Relaxed crystal structures

NaSn6Ge24MoTe32 (R3m), relaxed in r2SCAN+rVV10:
{"group": "R3m", "cell": {"a": 16.918, "c": 21.857}, "sites": [["Mo", "3a", 0, 0, 0.0075], ["Na", "3a", 0, 0, 0.5073], ["Sn", "9b", 0.4991, 0.5009, 0.003], ["Sn", "9b", 0.4985, 0.5015, 0.502], ["Ge", "9b", 0.0845, 0.9155, 0.1583], ["Ge", "9b", 0.5837, 0.4163, 0.1595], ["Ge", "18c", 0.5793, 0.915, 0.1578], ["Ge", "9b", 0.0819, 0.9181, 0.6579], ["Ge", "9b", 0.5838, 0.4162, 0.6597], ["Ge", "18c", 0.5851, 0.9174, 0.659], ["Te", "3a", 0, 0, 0.2597], ["Te", "3a", 0, 0, 0.7596], ["Te", "9b", 0.4997, 0.5003, 0.2594], ["Te", "9b", 0.5002, 0.4998, 0.7594], ["Te", "9b", 0.083, 0.917, 0.4259], ["Te", "9b", 0.5886, 0.4114, 0.421], ["Te", "18c", 0.5841, 0.915, 0.4259], ["Te", "9b", 0.0792, 0.9208, 0.9319], ["Te", "9b", 0.5843, 0.4157, 0.9258], ["Te", "18c", 0.5848, 0.9151, 0.9258]]}

Sn7Ge24TcTe32 (R3m), relaxed in r2SCAN+rVV10:
{"group": "R3m", "cell": {"a": 16.894, "c": 21.906}, "sites": [["Tc", "3a", 0, 0, 0.0015], ["Sn", "3a", 0, 0, 0.5005], ["Sn", "9b", 0.4998, 0.5002, 0], ["Sn", "9b", 0.5017, 0.4983, 0.497], ["Ge", "9b", 0.0828, 0.9172, 0.158], ["Ge", "9b", 0.5842, 0.4158, 0.1602], ["Ge", "18c", 0.5837, 0.9171, 0.1586], ["Ge", "9b", 0.0836, 0.9164, 0.6586], ["Ge", "9b", 0.583, 0.417, 0.6587], ["Ge", "18c", 0.5821, 0.9158, 0.6579], ["Te", "3a", 0, 0, 0.26], ["Te", "3a", 0, 0, 0.7601], ["Te", "9b", 0.5002, 0.4998, 0.2595], ["Te", "9b", 0.4994, 0.5006, 0.7597], ["Te", "9b", 0.0846, 0.9154, 0.4257], ["Te", "9b", 0.5913, 0.4087, 0.4186], ["Te", "18c", 0.5842, 0.9148, 0.4256], ["Te", "9b", 0.0775, 0.9225, 0.9329], ["Te", "9b", 0.5845, 0.4155, 0.9256], ["Te", "18c", 0.5859, 0.9154, 0.9251]]}

Sn7Ge24MoTe32 (R3m), relaxed in r2SCAN+rVV10:
{"group": "R3m", "cell": {"a": 16.946, "c": 21.903}, "sites": [["Sn", "3a", 0, 0, 0], ["Sn", "9b", 0.1656, 0.8344, 0.3343], ["Sn", "9b", 0.1669, 0.8331, 0.8336], ["Ge", "9b", 0.0834, 0.9166, 0.1579], ["Ge", "9b", 0.0832, 0.9168, 0.6564], ["Ge", "9b", 0.25, 0.75, 0.4913], ["Ge", "9b", 0.2505, 0.7495, 0.9918], ["Ge", "18c", 0.0001, 0.2503, 0.9912], ["Ge", "18c", 0.0838, 0.4168, 0.1576], ["Mo", "3a", 0, 0, 0.5057], ["Te", "3a", 0, 0, 0.2587], ["Te", "3a", 0, 0, 0.7591], ["Te", "9b", 0.0802, 0.9198, 0.429], ["Te", "9b", 0.0847, 0.9153, 0.9252], ["Te", "9b", 0.1664, 0.8336, 0.592], ["Te", "9b", 0.1666, 0.8334, 0.0917], ["Te", "9b", 0.2513, 0.7487, 0.7585], ["Te", "9b", 0.2549, 0.7451, 0.2532], ["Te", "18c", 0.0844, 0.4149, 0.4251], ["Te", "18c", 0.0849, 0.4158, 0.9253]]}

Sn8Ge23TcTe32 (Cm), relaxed in r2SCAN+rVV10:
{"group": "Cm", "cell": {"a": 17.603, "b": 16.99, "c": 12.246, "beta": 87.18}, "sites": [["Sn", "2a", 0.0037, 0, 0.0011], ["Sn", "2a", 0.0018, 0, 0.5011], ["Sn", "2a", 0.5, 0, 0], ["Sn", "2a", 0.5014, 0, 0.5005], ["Sn", "4b", 0.2508, 0.251, 0.0003], ["Sn", "4b", 0.2514, 0.25, 0.5007], ["Tc", "2a", 0.2549, 0, 0.0073], ["Ge", "2a", 0.7422, 0, 0.9914], ["Ge", "4b", 0.4956, 0.2527, 0.9917], ["Ge", "2a", 0.2422, 0, 0.5038], ["Ge", "2a", 0.7422, 0, 0.4916], ["Ge", "4b", 0.4921, 0.2503, 0.4922], ["Ge", "4b", 0.116, 0.1258, 0.2416], ["Ge", "4b", 0.3674, 0.3749, 0.2412], ["Ge", "4b", 0.3649, 0.124, 0.2396], ["Ge", "4b", 0.6168, 0.1246, 0.2419], ["Ge", "4b", 0.118, 0.1244, 0.744], ["Ge", "4b", 0.3675, 0.3748, 0.742], ["Ge", "4b", 0.367, 0.1247, 0.74], ["Ge", "4b", 0.6176, 0.1251, 0.7418], ["Te", "2a", 0.2575, 0, 0.2518], ["Te", "2a", 0.7596, 0, 0.2593], ["Te", "4b", 0.5089, 0.2496, 0.2601], ["Te", "2a", 0.2603, 0, 0.7619], ["Te", "2a", 0.7598, 0, 0.7596], ["Te", "4b", 0.5104, 0.2506, 0.7609], ["Te", "2a", 0.0099, 0, 0.2575], ["Te", "2a", 0.5107, 0, 0.2567], ["Te", "4b", 0.2604, 0.2497, 0.2565], ["Te", "2a", 0.0112, 0, 0.7577], ["Te", "2a", 0.5113, 0, 0.7566], ["Te", "4b", 0.2611, 0.25, 0.7563], ["Te", "4b", 0.1358, 0.1218, 0.0124], ["Te", "4b", 0.3851, 0.3727, 0.011], ["Te", "4b", 0.3778, 0.1222, 0.009], ["Te", "4b", 0.6332, 0.1223, 0.011], ["Te", "4b", 0.1347, 0.1226, 0.5138], ["Te", "4b", 0.3842, 0.3732, 0.5114], ["Te", "4b", 0.3843, 0.1271, 0.5098], ["Te", "4b", 0.6342, 0.1231, 0.5111]]}

NaSn6Ge24TcTe32 (Cm), relaxed in r2SCAN+rVV10:
{"group": "Cm", "cell": {"a": 17.532, "b": 16.887, "c": 12.196, "beta": 86.87}, "sites": [["Tc", "2a", 0.0047, 0, 0.0084], ["Na", "2a", 0.0052, 0, 0.5037], ["Sn", "2a", 0.5007, 0, -0.0007], ["Sn", "2a", 0.5016, 0, 0.4997], ["Sn", "4b", 0.2483, 0.2494, -0.0014], ["Sn", "4b", 0.2527, 0.2515, 0.5004], ["Ge", "2a", 0.2442, 0, 0.9924], ["Ge", "2a", 0.7454, 0, 0.9897], ["Ge", "4b", 0.4926, 0.2511, 0.9919], ["Ge", "2a", 0.2404, 0, 0.4942], ["Ge", "2a", 0.7428, 0, 0.4918], ["Ge", "4b", 0.4899, 0.2522, 0.493], ["Ge", "4b", 0.1147, 0.1236, 0.2402], ["Ge", "4b", 0.3668, 0.3754, 0.2419], ["Ge", "4b", 0.3674, 0.1252, 0.2418], ["Ge", "4b", 0.6175, 0.1253, 0.2415], ["Ge", "4b", 0.1167, 0.1247, 0.7414], ["Ge", "4b", 0.3675, 0.3754, 0.7385], ["Ge", "4b", 0.3675, 0.125, 0.7408], ["Ge", "4b", 0.6173, 0.1252, 0.7404], ["Te", "2a", 0.2601, 0, 0.2605], ["Te", "2a", 0.7587, 0, 0.2595], ["Te", "4b", 0.5092, 0.2512, 0.2597], ["Te", "2a", 0.2597, 0, 0.7606], ["Te", "2a", 0.7588, 0, 0.7587], ["Te", "4b", 0.5089, 0.2505, 0.7599], ["Te", "2a", 0.0067, 0, 0.2344], ["Te", "2a", 0.5106, 0, 0.2564], ["Te", "4b", 0.2601, 0.2502, 0.2552], ["Te", "2a", 0.0101, 0, 0.782], ["Te", "2a", 0.5101, 0, 0.7564], ["Te", "4b", 0.2594, 0.2496, 0.7562], ["Te", "4b", 0.1261, 0.1131, 0.0096], ["Te", "4b", 0.3941, 0.3837, 0.0111], ["Te", "4b", 0.384, 0.1285, 0.0105], ["Te", "4b", 0.6339, 0.1229, 0.0106], ["Te", "4b", 0.1315, 0.1219, 0.5126], ["Te", "4b", 0.3834, 0.3754, 0.5101], ["Te", "4b", 0.3833, 0.1266, 0.5105], ["Te", "4b", 0.6334, 0.1234, 0.5105]]}

NaSn8Ge22MoTe32 (Cm), relaxed in r2SCAN+rVV10:
{"group": "Cm", "cell": {"a": 17.63, "b": 16.994, "c": 12.253, "beta": 87.23}, "sites": [["Sn", "2a", 0.0052, 0, 0.0027], ["Sn", "2a", -0.0006, 0, 0.504], ["Sn", "2a", 0.503, 0, 0.001], ["Sn", "2a", 0.5038, 0, 0.5025], ["Sn", "4b", 0.2517, 0.2522, 0.0018], ["Sn", "4b", 0.2504, 0.2516, 0.503], ["Mo", "2a", 0.2568, 0, 0.0086], ["Ge", "2a", 0.7428, 0, 1.0023], ["Ge", "4b", 0.4914, 0.2499, 0.9907], ["Ge", "2a", 0.2406, 0, 0.4953], ["Na", "2a", 0.7535, 0, 0.5042], ["Ge", "4b", 0.4968, 0.2461, 0.4947], ["Ge", "4b", 0.1169, 0.1261, 0.2472], ["Ge", "4b", 0.3668, 0.3778, 0.2409], ["Ge", "4b", 0.3674, 0.1269, 0.2455], ["Ge", "4b", 0.6181, 0.124, 0.2453], ["Ge", "4b", 0.1185, 0.1236, 0.7461], ["Ge", "4b", 0.3662, 0.3766, 0.742], ["Ge", "4b", 0.368, 0.1263, 0.7416], ["Ge", "4b", 0.6161, 0.1263, 0.7401], ["Te", "2a", 0.2616, 0, 0.2502], ["Te", "2a", 0.7614, 0, 0.2503], ["Te", "4b", 0.5112, 0.2492, 0.2616], ["Te", "2a", 0.2619, 0, 0.7758], ["Te", "2a", 0.7596, 0, 0.7636], ["Te", "4b", 0.5091, 0.2516, 0.7629], ["Te", "2a", 0.0112, 0, 0.2596], ["Te", "2a", 0.5112, 0, 0.2587], ["Te", "4b", 0.2613, 0.2502, 0.2581], ["Te", "2a", 0.0118, 0, 0.7595], ["Te", "2a", 0.5097, 0, 0.7585], ["Te", "4b", 0.2605, 0.2501, 0.7582], ["Te", "4b", 0.1427, 0.1167, 0.0158], ["Te", "4b", 0.3861, 0.3721, 0.0095], ["Te", "4b", 0.3772, 0.1201, 0.0136], ["Te", "4b", 0.6336, 0.1229, 0.0143], ["Te", "4b", 0.1344, 0.1215, 0.5141], ["Te", "4b", 0.3846, 0.3719, 0.5128], ["Te", "4b", 0.3835, 0.1262, 0.5123], ["Te", "4b", 0.6279, 0.1287, 0.5136]]}

KSn6Ge24MoTe32 (R3m), relaxed in r2SCAN+rVV10:
{"group": "R3m", "cell": {"a": 16.946, "c": 22.064}, "sites": [["Mo", "3a", 0, 0, 0.0076], ["K", "3a", 0, 0, 0.5105], ["Sn", "9b", 0.4984, 0.5016, 0.0037], ["Sn", "9b", 0.4987, 0.5013, 0.5017], ["Ge", "9b", 0.0845, 0.9155, 0.1575], ["Ge", "9b", 0.5837, 0.4163, 0.159], ["Ge", "18c", 0.5789, 0.9149, 0.1568], ["Ge", "9b", 0.0823, 0.9177, 0.6588], ["Ge", "9b", 0.5835, 0.4165, 0.6585], ["Ge", "18c", 0.5851, 0.9172, 0.6583], ["Te", "3a", 0, 0, 0.2595], ["Te", "3a", 0, 0, 0.7599], ["Te", "9b", 0.4996, 0.5004, 0.2597], ["Te", "9b", 0.5003, 0.4997, 0.7593], ["Te", "9b", 0.0847, 0.9153, 0.4232], ["Te", "9b", 0.5887, 0.4113, 0.4211], ["Te", "18c", 0.584, 0.9149, 0.4262], ["Te", "9b", 0.0791, 0.9209, 0.9324], ["Te", "9b", 0.5823, 0.4177, 0.9298], ["Te", "18c", 0.5852, 0.9155, 0.9258]]}

SnGe3Te4 (R3m), relaxed in HSEsol:
{"group": "R3m", "cell": {"a": 8.437, "c": 10.905}, "sites": [["Sn", "3a", 0, 0, 0], ["Ge", "9b", 0.1667, 0.8333, 0.3167], ["Te", "3a", 0, 0, 0.5174], ["Te", "9b", 0.1697, 0.8303, 0.8517]]}

Sn7Ge24MoSbTe31 (R3m), relaxed in r2SCAN+rVV10:
{"group": "R3m", "cell": {"a": 16.926, "c": 21.839}, "sites": [["Mo", "3a", 0, 0, 0.0071], ["Sn", "3a", 0, 0, 0.4995], ["Sn", "9b", 0.5, 0.5, -0.0001], ["Sn", "9b", 0.4985, 0.5015, 0.5009], ["Ge", "9b", 0.0814, 0.9186, 0.1603], ["Ge", "9b", 0.5837, 0.4163, 0.1598], ["Ge", "18c", 0.5834, 0.9152, 0.1585], ["Ge", "9b", 0.0834, 0.9166, 0.6587], ["Ge", "9b", 0.5867, 0.4133, 0.6563], ["Ge", "18c", 0.5845, 0.9178, 0.6594], ["Sb", "3a", 0, 0, 0.2545], ["Te", "3a", 0, 0, 0.7602], ["Te", "9b", 0.5001, 0.4999, 0.2601], ["Te", "9b", 0.4992, 0.5008, 0.7601], ["Te", "9b", 0.0846, 0.9154, 0.4249], ["Te", "9b", 0.5888, 0.4112, 0.421], ["Te", "18c", 0.5844, 0.915, 0.4257], ["Te", "9b", 0.0792, 0.9208, 0.9317], ["Te", "9b", 0.5847, 0.4153, 0.9253], ["Te", "18c", 0.5853, 0.9154, 0.9253]]}

NaSn6Ge24WTe32 (R3m), relaxed in r2SCAN+rVV10:
{"group": "R3m", "cell": {"a": 16.913, "c": 21.855}, "sites": [["W", "3a", 0, 0, 0.0064], ["Na", "3a", 0, 0, 0.5072], ["Sn", "9b", 0.499, 0.501, 0.0028], ["Sn", "9b", 0.4991, 0.5009, 0.501], ["Ge", "9b", 0.0846, 0.9154, 0.1587], ["Ge", "9b", 0.5838, 0.4162, 0.1596], ["Ge", "18c", 0.5793, 0.9151, 0.1579], ["Ge", "9b", 0.0819, 0.9181, 0.6578], ["Ge", "9b", 0.5837, 0.4163, 0.6598], ["Ge", "18c", 0.5853, 0.9175, 0.6591], ["Te", "3a", 0, 0, 0.2599], ["Te", "3a", 0, 0, 0.7597], ["Te", "9b", 0.4996, 0.5004, 0.2594], ["Te", "9b", 0.5002, 0.4998, 0.7595], ["Te", "9b", 0.0831, 0.9169, 0.4258], ["Te", "9b", 0.5897, 0.4103, 0.4203], ["Te", "18c", 0.584, 0.9149, 0.4258], ["Te", "9b", 0.0786, 0.9214, 0.9328], ["Te", "9b", 0.5843, 0.4157, 0.9256], ["Te", "18c", 0.5851, 0.9152, 0.9257]]}

NaSn6Ge24MoTe32 (Cm), relaxed in r2SCAN+rVV10:
{"group": "Cm", "cell": {"a": 17.529, "b": 16.928, "c": 12.224, "beta": 86.86}, "sites": [["Mo", "2a", 0.0073, 0, 0.0077], ["Na", "2a", 0.0055, 0, 0.5048], ["Sn", "2a", 0.5009, 0, -0.0011], ["Sn", "2a", 0.5014, 0, 0.4996], ["Sn", "4b", 0.2518, 0.2522, -0.0017], ["Sn", "4b", 0.2529, 0.2516, 0.5004], ["Ge", "2a", 0.2422, 0, 0.9901], ["Ge", "2a", 0.7445, 0, 0.9889], ["Ge", "4b", 0.4929, 0.2504, 0.9897], ["Ge", "2a", 0.2401, 0, 0.493], ["Ge", "2a", 0.743, 0, 0.4916], ["Ge", "4b", 0.4899, 0.2522, 0.4924], ["Ge", "4b", 0.1149, 0.1239, 0.2419], ["Ge", "4b", 0.3668, 0.3753, 0.2431], ["Ge", "4b", 0.3668, 0.1252, 0.2418], ["Ge", "4b", 0.617, 0.1251, 0.2417], ["Ge", "4b", 0.1171, 0.1241, 0.7398], ["Ge", "4b", 0.3681, 0.3752, 0.7373], ["Ge", "4b", 0.3675, 0.1255, 0.7403], ["Ge", "4b", 0.6175, 0.1249, 0.7397], ["Te", "2a", 0.2593, 0, 0.261], ["Te", "2a", 0.7587, 0, 0.2601], ["Te", "4b", 0.5088, 0.2507, 0.2603], ["Te", "2a", 0.2592, 0, 0.7603], ["Te", "2a", 0.759, 0, 0.7587], ["Te", "4b", 0.5089, 0.2504, 0.7594], ["Te", "2a", 0.0078, 0, 0.2394], ["Te", "2a", 0.5102, 0, 0.2566], ["Te", "4b", 0.26, 0.2503, 0.2557], ["Te", "2a", 0.0108, 0, 0.7761], ["Te", "2a", 0.5101, 0, 0.7565], ["Te", "4b", 0.26, 0.25, 0.7563], ["Te", "4b", 0.127, 0.1174, 0.0106], ["Te", "4b", 0.3917, 0.3816, 0.0117], ["Te", "4b", 0.3832, 0.1276, 0.0108], ["Te", "4b", 0.6336, 0.123, 0.0109], ["Te", "4b", 0.1318, 0.1223, 0.5117], ["Te", "4b", 0.3837, 0.3754, 0.5097], ["Te", "4b", 0.3831, 0.1266, 0.5108], ["Te", "4b", 0.6334, 0.1232, 0.5107]]}

NaSn6Ge24MoTe32 (P1), relaxed in r2SCAN+rVV10:
{"group": "P1", "cell": {"a": 12.171, "b": 12.153, "c": 12.191, "alpha": 87.98, "beta": 88.04, "gamma": 88.34}, "sites": [["Na", "1a", -0.0001, 0.0009, -0.0003], ["Sn", "1a", 0.4926, 0.2441, 0.7443], ["Sn", "1a", 0.5008, 0.9953, 0.4919], ["Sn", "1a", 0.7429, 0.2459, 0.4914], ["Sn", "1a", 0.9919, 0.5018, 0.4933], ["Sn", "1a", 0.9931, 0.2433, 0.7462], ["Sn", "1a", 0.9934, 0.5011, 0.9958], ["Ge", "1a", 0.2363, 0.2353, 0.9905], ["Ge", "1a", 0.2359, 0.7379, 0.9881], ["Ge", "1a", 0.2372, 0.4903, 0.7367], ["Ge", "1a", 0.2362, 0.9866, 0.7375], ["Ge", "1a", 0.2388, 0.49, 0.2351], ["Ge", "1a", 0.2384, 0.9901, 0.2344], ["Ge", "1a", 0.2404, 0.7394, 0.4853], ["Ge", "1a", 0.2414, 0.239, 0.4846], ["Ge", "1a", 0.4879, 0.2399, 0.2393], ["Ge", "1a", 0.4881, 0.7407, 0.2369], ["Ge", "1a", 0.4876, 0.7421, 0.7387], ["Ge", "1a", 0.4905, 0.4956, 0.4845], ["Ge", "1a", 0.4915, 0.491, 0.9885], ["Ge", "1a", 0.5, 0.9885, 0.9932], ["Ge", "1a", 0.7333, 0.2356, 0.9937], ["Ge", "1a", 0.7341, 0.4916, 0.7393], ["Ge", "1a", 0.7362, 0.4918, 0.2348], ["Ge", "1a", 0.7372, 0.7402, 0.9896], ["Ge", "1a", 0.7374, 0.9916, 0.2326], ["Ge", "1a", 0.7392, 0.7447, 0.4859], ["Ge", "1a", 0.7387, 0.9855, 0.7415], ["Ge", "1a", 0.9879, 0.7438, 0.7389], ["Ge", "1a", 0.9888, 0.2376, 0.239], ["Ge", "1a", 0.9889, 0.7408, 0.2333], ["Mo", "1a", 0.0043, 0.0018, 0.5018], ["Te", "1a", 0.0052, 0.2489, 0.0094], ["Te", "1a", 0.0057, 0.7549, 0.0045], ["Te", "1a", 0.006, 0.5069, 0.2505], ["Te", "1a", 0.0054, 0.5095, 0.75], ["Te", "1a", 0.0067, 0.0065, 0.2696], ["Te", "1a", 0.006, 0.9961, 0.734], ["Te", "1a", 0.0073, 0.7672, 0.5061], ["Te", "1a", 0.0082, 0.2394, 0.4978], ["Te", "1a", 0.2417, 0.006, 0.5051], ["Te", "1a", 0.2487, 0.2563, 0.7574], ["Te", "1a", 0.2547, 0.7561, 0.2541], ["Te", "1a", 0.255, 0.2558, 0.254], ["Te", "1a", 0.2551, 0.7548, 0.7551], ["Te", "1a", 0.257, 0.5074, 0.5037], ["Te", "1a", 0.2579, 0.0045, 0.0059], ["Te", "1a", 0.2579, 0.5053, 0.0043], ["Te", "1a", 0.4962, 0.2618, 0.4976], ["Te", "1a", 0.5019, 0.2578, 0.0085], ["Te", "1a", 0.5031, 0.5091, 0.757], ["Te", "1a", 0.5044, 0.0079, 0.2481], ["Te", "1a", 0.5039, 0.5086, 0.2543], ["Te", "1a", 0.5054, 0.756, 0.0069], ["Te", "1a", 0.5059, 0.7504, 0.5068], ["Te", "1a", 0.5074, 0.9968, 0.7595], ["Te", "1a", 0.7463, 0.5105, 0.5071], ["Te", "1a", 0.7464, 0.0063, 0.0052], ["Te", "1a", 0.7456, 0.5089, 0.0058], ["Te", "1a", 0.7488, 0.2572, 0.7598], ["Te", "1a", 0.755, 0.7576, 0.2545], ["Te", "1a", 0.7556, 0.2577, 0.2464], ["Te", "1a", 0.7555, 0.7541, 0.7569], ["Te", "1a", 0.7697, 0.9982, 0.509]]}
